Relaxed crystal structures

CeNp3O8 (Cmmm), relaxed in r2SCAN:
{"group": "Cmmm", "cell": {"a": 7.744, "b": 10.844, "c": 3.811}, "sites": [["Ce", "2a", 0, 0, 0], ["Np", "2b", 0.5, 0, 0], ["Np", "4f", 0.25, 0.25, 0.5], ["O", "4j", 0, 0.1274, 0.5], ["O", "4j", 0, 0.3757, 0.5], ["O", "8p", 0.248, 0.3742, 0]]}

RbNp3O8 (Cm), relaxed in r2SCAN:
{"group": "Cm", "cell": {"a": 8.726, "b": 8.458, "c": 11.581, "beta": 100.69}, "sites": [["Rb", "4b", 0, 0.2496, 0], ["Np", "2a", 0.1065, 0, 0.4389], ["Np", "2a", 0.2003, 0, 0.8041], ["Np", "2a", 0.2984, 0, 0.1932], ["Np", "2a", 0.6127, 0, 0.4365], ["Np", "2a", 0.6997, 0, 0.8029], ["Np", "2a", 0.7985, 0, 0.1878], ["O", "2a", 0.055, 0, 0.217], ["O", "2a", 0.154, 0, 0.6184], ["O", "2a", 0.2529, 0, 0.0203], ["O", "2a", 0.3462, 0, 0.3702], ["O", "2a", 0.4264, 0, 0.815], ["O", "2a", 0.5566, 0, 0.2253], ["O", "2a", 0.6588, 0, 0.6169], ["O", "2a", 0.7516, 0, 0.0081], ["O", "2a", 0.8407, 0, 0.3732], ["O", "2a", 0.9832, 0, 0.8213], ["O", "4b", 0.1074, 0.2302, 0.4341], ["O", "4b", 0.2047, 0.2719, 0.817], ["O", "4b", 0.2969, 0.2685, 0.1834]]}

RbPa3O8 (Amm2), no spin, relaxed in r2SCAN:
{"group": "Amm2", "cell": {"a": 4.259, "b": 4.337, "c": 23.254}, "sites": [["Rb", "2a", 0, 0, 0], ["Pa", "2b", 0.5, 0, 0.2242], ["Pa", "2b", 0.5, 0, 0.406], ["Pa", "2b", 0.5, 0, 0.5972], ["O", "2a", 0, 0, 0.222], ["O", "2a", 0, 0, 0.4144], ["O", "2a", 0, 0, 0.5922], ["O", "2b", 0.5, 0, 0.121], ["O", "2b", 0.5, 0, 0.312], ["O", "2b", 0.5, 0, 0.5068], ["O", "2b", 0.5, 0, 0.6942], ["O", "2b", 0.5, 0, 0.9144]]}

RbCr3O8 (C2/m), relaxed in r2SCAN:
{"group": "C2/m", "cell": {"a": 8.626, "b": 5.435, "c": 8.008, "beta": 95.73}, "sites": [["Rb", "2c", 0, 0, 0.5], ["Cr", "2a", 0, 0, 0], ["Cr", "4i", 0.3743, 0, 0.1952], ["O", "4i", 0.2231, 0, 0.0543], ["O", "4i", 0.3235, 0, 0.3817], ["O", "8j", 0.481, 0.2514, 0.1713]]}

CsCr3O8 (C2/m), relaxed in r2SCAN:
{"group": "C2/m", "cell": {"a": 8.698, "b": 5.446, "c": 8.441, "beta": 96.05}, "sites": [["Cs", "2c", 0, 0, 0.5], ["Cr", "2a", 0, 0, 0], ["Cr", "4i", 0.3743, 0, 0.1848], ["O", "4i", 0.2215, 0, 0.0536], ["O", "4i", 0.3275, 0, 0.3632], ["O", "8j", 0.4798, 0.2507, 0.1613]]}

CsCr3O8 (P-3m1), relaxed in r2SCAN:
{"group": "P-3m1", "cell": {"a": 5.414, "c": 8.041}, "sites": [["Cs", "1b", 0, 0, 0.5], ["Cr", "1a", 0, 0, 0], ["Cr", "2d", "1/3", "2/3", 0.2063], ["O", "2d", "1/3", "2/3", 0.4056], ["O", "6i", 0.1661, 0.3322, 0.1418]]}

CsCr3O8 (P-3), relaxed in r2SCAN:
{"group": "P-3", "cell": {"a": 5.24, "c": 8.238}, "sites": [["Cs", "1b", 0, 0, 0.5], ["Cr", "1a", 0, 0, 0], ["Cr", "2d", "1/3", "2/3", 0.2001], ["O", "2d", "1/3", "2/3", 0.3949], ["O", "6g", 0.2484, 0.3329, 0.1381]]}

CsMo3O8 (P-3m1), relaxed in r2SCAN:
{"group": "P-3m1", "cell": {"a": 5.809, "c": 8.032}, "sites": [["Cs", "1a", 0, 0, 0], ["Mo", "1b", 0, 0, 0.5], ["Mo", "2d", "1/3", "2/3", 0.2813], ["O", "2d", "1/3", "2/3", 0.0663], ["O", "6i", 0.1648, 0.8352, 0.3525]]}

CsScMo2O8 (P-3m1), no spin, relaxed in r2SCAN:
{"group": "P-3m1", "cell": {"a": 5.837, "c": 8.079}, "sites": [["Cs", "1a", 0, 0, 0], ["Sc", "1b", 0, 0, 0.5], ["Mo", "2d", "1/3", "2/3", 0.2776], ["O", "2d", "1/3", "2/3", 0.0644], ["O", "6i", 0.1662, 0.8338, 0.3464]]}

FrMo3O8 (P-3m1), relaxed in r2SCAN:
{"group": "P-3m1", "cell": {"a": 5.816, "c": 8.283}, "sites": [["Fr", "1a", 0, 0, 0], ["Mo", "1b", 0, 0, 0.5], ["Mo", "2d", "1/3", "2/3", 0.2889], ["O", "2d", "1/3", "2/3", 0.0803], ["O", "6i", 0.165, 0.835, 0.3575]]}

TlMo3O8 (P-3m1), relaxed in r2SCAN:
{"group": "P-3m1", "cell": {"a": 5.783, "c": 7.374}, "sites": [["Tl", "1a", 0, 0, 0], ["Mo", "1b", 0, 0, 0.5], ["Mo", "2d", "1/3", "2/3", 0.2577], ["O", "2d", "1/3", "2/3", 0.0236], ["O", "6i", 0.1645, 0.8355, 0.3374]]}

CsV3O8 (P-3m1), relaxed in r2SCAN:
{"group": "P-3m1", "cell": {"a": 5.47, "c": 8.061}, "sites": [["Cs", "1a", 0, 0, 0], ["V", "1b", 0, 0, 0.5], ["V", "2d", "1/3", "2/3", 0.2992], ["O", "2d", "1/3", "2/3", 0.0986], ["O", "6i", 0.1587, 0.8413, 0.3658]]}

CsV3O8 (Cm), no spin, relaxed in r2SCAN:
{"group": "Cm", "cell": {"a": 9.053, "b": 5.484, "c": 8.407, "beta": 93.45}, "sites": [["Cs", "2a", 0, 0, 0.5], ["V", "2a", 0.0072, 0, -0.002], ["V", "2a", 0.3632, 0, 0.1907], ["V", "2a", 0.6401, 0, 0.8167], ["O", "2a", 0.3294, 0, 0.3776], ["O", "2a", 0.6774, 0, 0.631], ["O", "2a", 0.1938, 0, 0.0717], ["O", "2a", 0.7982, 0, 0.9359], ["O", "4b", 0.4619, 0.2599, 0.1525], ["O", "4b", 0.5329, 0.2623, 0.8507]]}

Cs3Ta(O2)4 (I-42m), relaxed in r2SCAN:
{"group": "I-42m", "cell": {"a": 7.437, "c": 8.287}, "sites": [["Ta", "2a", 0, 0, 0], ["Cs", "2b", 0, 0, 0.5], ["Cs", "4d", 0, 0.5, 0.25], ["O", "8i", 0.1294, 0.1294, 0.1774], ["O", "8i", 0.1953, 0.1953, 0.0178]]}

BaO2 (I4/mmm), no spin, relaxed in r2SCAN:
{"group": "I4/mmm", "cell": {"a": 3.81, "c": 6.858}, "sites": [["Ba", "2a", 0, 0, 0], ["O", "4e", 0, 0, 0.3921]]}
